Relaxed structures from a DFT study of SiCl2 adsorbed on Rh(111) precovered with 15.9 Si per nm²

They can include metastable forms and reference structures, such as a clean host or a free molecule. Learned potentials proposed many of the starting structures, and made any amorphous part.

A slab (Cl2Rh64Si17), relaxed in rev-vdW-DF2 with the first 32 atoms held:
83
Lattice="10.7803 0 0 -5.3901 9.336 0 0 0 25" pbc="T T F"
Rh 0 1.556 6
Rh 2.695 1.556 6
Rh 5.39 1.556 6
Rh 8.085 1.556 6
Rh -1.347 3.89 6
Rh 1.347 3.89 6
Rh 4.043 3.89 6
Rh 6.738 3.89 6
Rh -2.695 6.224 6
Rh 0 6.224 6
Rh 2.695 6.224 6
Rh 5.39 6.224 6
Rh -4.043 8.558 6
Rh -1.348 8.558 6
Rh 1.348 8.558 6
Rh 4.043 8.558 6
Rh 1.347 0.778 8.2
Rh 4.043 0.778 8.2
Rh 6.738 0.778 8.2
Rh 9.433 0.778 8.2
Rh 0 3.112 8.2
Rh 2.695 3.112 8.2
Rh 5.39 3.112 8.2
Rh 8.085 3.112 8.2
Rh -1.347 5.446 8.2
Rh 1.347 5.446 8.2
Rh 4.043 5.446 8.2
Rh 6.738 5.446 8.2
Rh -2.695 7.78 8.2
Rh 0 7.78 8.2
Rh 2.695 7.78 8.2
Rh 5.39 7.78 8.2
Rh 2.687 0.005 10.361
Rh 5.386 0.003 10.36
Rh 8.08 0.002 10.364
Rh 10.776 0.002 10.362
Rh 1.341 2.343 10.375
Rh 4.035 2.338 10.363
Rh 6.733 2.337 10.367
Rh 9.428 2.337 10.364
Rh -0.005 4.678 10.377
Rh 2.682 4.676 10.376
Rh 5.383 4.672 10.363
Rh 8.081 4.67 10.36
Rh -1.344 7 10.375
Rh 1.337 7.002 10.377
Rh 4.031 7.003 10.375
Rh 6.729 7.006 10.361
Rh -0.004 1.552 12.634
Rh 2.697 1.553 12.646
Rh -1.366 3.884 12.626
Rh 4.054 3.884 12.618
Rh -2.704 6.223 12.611
Rh 5.394 6.223 12.646
Rh -4.041 8.557 12.645
Rh -1.351 8.567 12.611
Rh 1.344 8.577 12.625
Rh 4.044 8.563 12.634
Rh 5.39 1.559 12.652
Rh 8.083 1.557 12.658
Rh 1.337 3.882 12.69
Rh 6.735 3.889 12.652
Rh 2.697 6.238 12.69
Rh 0.013 6.217 12.76
Si 2.766 4.627 14.508
Si -1.399 7.031 14.52
Si 5.353 0.027 14.579
Si 8.113 0.023 14.588
Si 1.359 2.283 14.581
Si 4.054 2.327 14.59
Si 6.744 2.33 14.608
Si 9.427 2.3 14.588
Si -0.091 4.522 14.562
Si 5.402 4.662 14.59
Si 8.043 4.687 14.579
Si -4.033 7.004 14.587
Si 4.093 7.017 14.581
Si 1.429 7.154 14.562
Si -5.387 9.334 14.574
Si -2.692 9.327 14.588
Si 0.93 5.687 16.404
Cl -0.501 6.514 17.686
Cl 2.261 4.918 17.802

A slab (Cl2Rh64Si17), relaxed in rev-vdW-DF2 with the first 32 atoms held:
83
Lattice="10.7803 0 0 -5.3901 9.336 0 0 0 25" pbc="T T F"
Rh 0 1.556 6
Rh 2.695 1.556 6
Rh 5.39 1.556 6
Rh 8.085 1.556 6
Rh -1.347 3.89 6
Rh 1.347 3.89 6
Rh 4.043 3.89 6
Rh 6.738 3.89 6
Rh -2.695 6.224 6
Rh 0 6.224 6
Rh 2.695 6.224 6
Rh 5.39 6.224 6
Rh -4.043 8.558 6
Rh -1.348 8.558 6
Rh 1.348 8.558 6
Rh 4.043 8.558 6
Rh 1.347 0.778 8.2
Rh 4.043 0.778 8.2
Rh 6.738 0.778 8.2
Rh 9.433 0.778 8.2
Rh 0 3.112 8.2
Rh 2.695 3.112 8.2
Rh 5.39 3.112 8.2
Rh 8.085 3.112 8.2
Rh -1.347 5.446 8.2
Rh 1.347 5.446 8.2
Rh 4.043 5.446 8.2
Rh 6.738 5.446 8.2
Rh -2.695 7.78 8.2
Rh 0 7.78 8.2
Rh 2.695 7.78 8.2
Rh 5.39 7.78 8.2
Rh 2.689 0.015 10.375
Rh 5.383 0.005 10.36
Rh 8.08 0.005 10.368
Rh 10.775 0.004 10.358
Rh 1.348 2.336 10.379
Rh 4.031 2.334 10.379
Rh 6.73 2.337 10.367
Rh 9.429 2.338 10.366
Rh -0.001 4.667 10.375
Rh 2.688 4.663 10.373
Rh 5.381 4.668 10.373
Rh 8.081 4.673 10.364
Rh -1.353 7.002 10.361
Rh 1.341 7.005 10.361
Rh 4.039 7.005 10.361
Rh 6.732 7.002 10.36
Rh -0.017 1.547 12.627
Rh 5.398 1.546 12.646
Rh -1.352 3.893 12.639
Rh 6.74 3.892 12.632
Rh -0.004 6.23 12.643
Rh 2.693 6.245 12.603
Rh 5.392 6.23 12.647
Rh -4.05 8.556 12.605
Rh -1.342 8.554 12.606
Rh 8.081 1.558 12.654
Rh 1.336 3.891 12.693
Rh 4.052 3.894 12.675
Rh -2.698 6.229 12.65
Rh 1.347 8.561 12.652
Rh 4.04 8.559 12.652
Rh 2.691 1.573 12.77
Si 2.702 4.768 14.502
Si -2.693 9.26 14.514
Si 8.086 0.013 14.609
Si 1.171 2.341 14.566
Si 6.761 2.35 14.595
Si 9.397 2.346 14.591
Si 4.197 2.372 14.564
Si -2.693 4.667 14.578
Si -0.031 4.709 14.592
Si 5.431 4.705 14.581
Si -4.041 7.015 14.59
Si -1.354 7.005 14.583
Si 1.35 7.018 14.584
Si 4.042 7.012 14.588
Si 0.004 9.289 14.582
Si 5.378 9.29 14.576
Si 2.68 2.632 16.407
Cl 2.699 0.981 17.688
Cl 2.649 4.176 17.798

A slab (Cl2Rh64Si17), relaxed in rev-vdW-DF2 with the first 32 atoms held:
83
Lattice="10.7803 0 0 -5.3901 9.336 0 0 0 25" pbc="T T F"
Rh 0 1.556 6
Rh 2.695 1.556 6
Rh 5.39 1.556 6
Rh 8.085 1.556 6
Rh -1.347 3.89 6
Rh 1.347 3.89 6
Rh 4.043 3.89 6
Rh 6.738 3.89 6
Rh -2.695 6.224 6
Rh 0 6.224 6
Rh 2.695 6.224 6
Rh 5.39 6.224 6
Rh -4.043 8.558 6
Rh -1.348 8.558 6
Rh 1.348 8.558 6
Rh 4.043 8.558 6
Rh 1.347 0.778 8.2
Rh 4.043 0.778 8.2
Rh 6.738 0.778 8.2
Rh 9.433 0.778 8.2
Rh 0 3.112 8.2
Rh 2.695 3.112 8.2
Rh 5.39 3.112 8.2
Rh 8.085 3.112 8.2
Rh -1.347 5.446 8.2
Rh 1.347 5.446 8.2
Rh 4.043 5.446 8.2
Rh 6.738 5.446 8.2
Rh -2.695 7.78 8.2
Rh 0 7.78 8.2
Rh 2.695 7.78 8.2
Rh 5.39 7.78 8.2
Rh -0.004 0.008 10.373
Rh 2.689 0.006 10.367
Rh 5.383 0.003 10.368
Rh 8.081 0.002 10.361
Rh -1.346 2.342 10.373
Rh 1.341 2.344 10.379
Rh 4.035 2.337 10.36
Rh 6.732 2.338 10.361
Rh -2.695 4.67 10.375
Rh -0.001 4.667 10.379
Rh 2.68 4.666 10.375
Rh 5.388 4.673 10.361
Rh -1.353 7.004 10.366
Rh 1.341 7.005 10.358
Rh 4.039 7.007 10.36
Rh 6.731 7.003 10.364
Rh 8.066 1.548 12.603
Rh 2.707 1.554 12.646
Rh 4.049 3.888 12.605
Rh 6.73 3.891 12.643
Rh -2.701 6.227 12.64
Rh -0.001 6.244 12.627
Rh 2.693 6.232 12.605
Rh -4.043 8.555 12.632
Rh 4.038 8.554 12.648
Rh 0.001 1.546 12.676
Rh 5.387 1.555 12.652
Rh -1.354 3.9 12.693
Rh 5.384 6.224 12.65
Rh -1.351 8.561 12.653
Rh 1.345 8.56 12.651
Rh 1.331 3.885 12.768
Si 9.348 2.278 14.503
Si 2.762 4.703 14.512
Si 1.395 2.184 14.564
Si 6.724 2.325 14.583
Si 4.085 2.355 14.583
Si 5.384 4.674 14.583
Si 8.035 4.675 14.593
Si -0.094 4.819 14.565
Si -4.04 7.002 14.578
Si -1.375 7.028 14.591
Si 1.381 7.036 14.575
Si 4.032 6.994 14.591
Si -2.696 9.309 14.594
Si -0.011 9.329 14.609
Si 2.685 9.331 14.588
Si 5.381 9.283 14.582
Si 0.419 3.37 16.407
Cl 1.851 4.188 17.69
Cl -0.932 2.618 17.795
